Relaxed point defects in Ta5Si3 (I4/mcm)

Each is one defect in a periodic cell, named by the atoms that it adds and removes. Nearby atoms may have rearranged, and its site needn't be the most stable one. Unless it was free, the lattice is the bulk crystal's, which may come from another functional.

One interstitial S atom (SSi24Ta40), relaxed in r2SCAN with the lattice free:
65
Lattice="6.5671 6.5671 0.0002 6.567 -6.5671 -0.0001 -6.5674 -0.0003 -11.9457" pbc="T T T"
Ta 4.53 -1.291 -10.365
Ta 1.978 1.262 -10.365
Ta -1.066 -4.335 -10.184
Ta 1.007 -2.262 -10.183
Ta -2.229 -1.098 -10.196
Ta -4.397 1.069 -10.196
Ta -1.101 2.197 -10.25
Ta 1.043 4.341 -10.25
Si 3.254 -3.342 -8.998
Si -0.073 -0.015 -8.998
S 3.255 -0.014 -8.998
Si 6.581 -0.015 -8.998
Si 3.254 3.313 -8.998
Ta 5.501 -2.261 -7.812
Ta -2.229 1.069 -7.799
Ta 1.008 2.232 -7.812
Ta 2.171 5.469 -7.799
Ta 1.043 -4.37 -7.746
Ta -1.101 -2.226 -7.746
Ta 1.978 -1.291 -7.631
Ta 4.531 1.262 -7.63
Ta 3.255 -3.304 -6.001
Si 4.116 -0.876 -6.011
Ta -0.035 -0.014 -6.001
Ta 6.544 -0.015 -6.001
Si 2.393 0.847 -6.011
Si 8.976 0.832 -6.006
Si -0.883 2.415 -5.999
Ta 3.254 3.275 -6.001
Si 0.825 4.123 -5.999
Si 4.101 5.707 -6.005
Si 0.781 -2.488 -5.851
Si 5.728 2.459 -5.85
Ta 4.34 -5.496 -4.221
Ta 5.451 -2.211 -4.221
Ta 2.185 -1.084 -4.213
Ta 8.736 -1.1 -4.221
Ta 4.324 1.055 -4.213
Ta 7.66 2.148 -4.179
Ta 1.058 2.182 -4.221
Ta 5.417 4.391 -4.179
Si 3.276 -3.298 -3.025
Si -0.029 0.007 -3.025
Si 6.538 -0.035 -3.025
Si 3.234 3.269 -3.025
Ta 5.417 2.148 -1.871
Ta 7.66 4.391 -1.871
Ta 5.451 -4.385 -1.829
Ta 7.626 -2.21 -1.829
Ta 4.34 -1.1 -1.829
Ta 10.891 -1.084 -1.837
Ta 2.169 1.071 -1.829
Ta 8.752 1.055 -1.837
Si 7.348 2.459 -0.2
Si 5.728 4.079 -0.2
Si 7.392 -4.152 -0.051
Si 5.684 -2.444 -0.051
Si 2.409 -0.86 -0.044
Si 8.96 -0.876 -0.039
Ta 6.532 -0.015 -0.049
Si 4.101 0.832 -0.045
Si 10.683 0.847 -0.039
Ta 3.254 3.263 -0.049
Ta 9.822 3.275 -0.048
Ta 6.544 6.553 -0.048
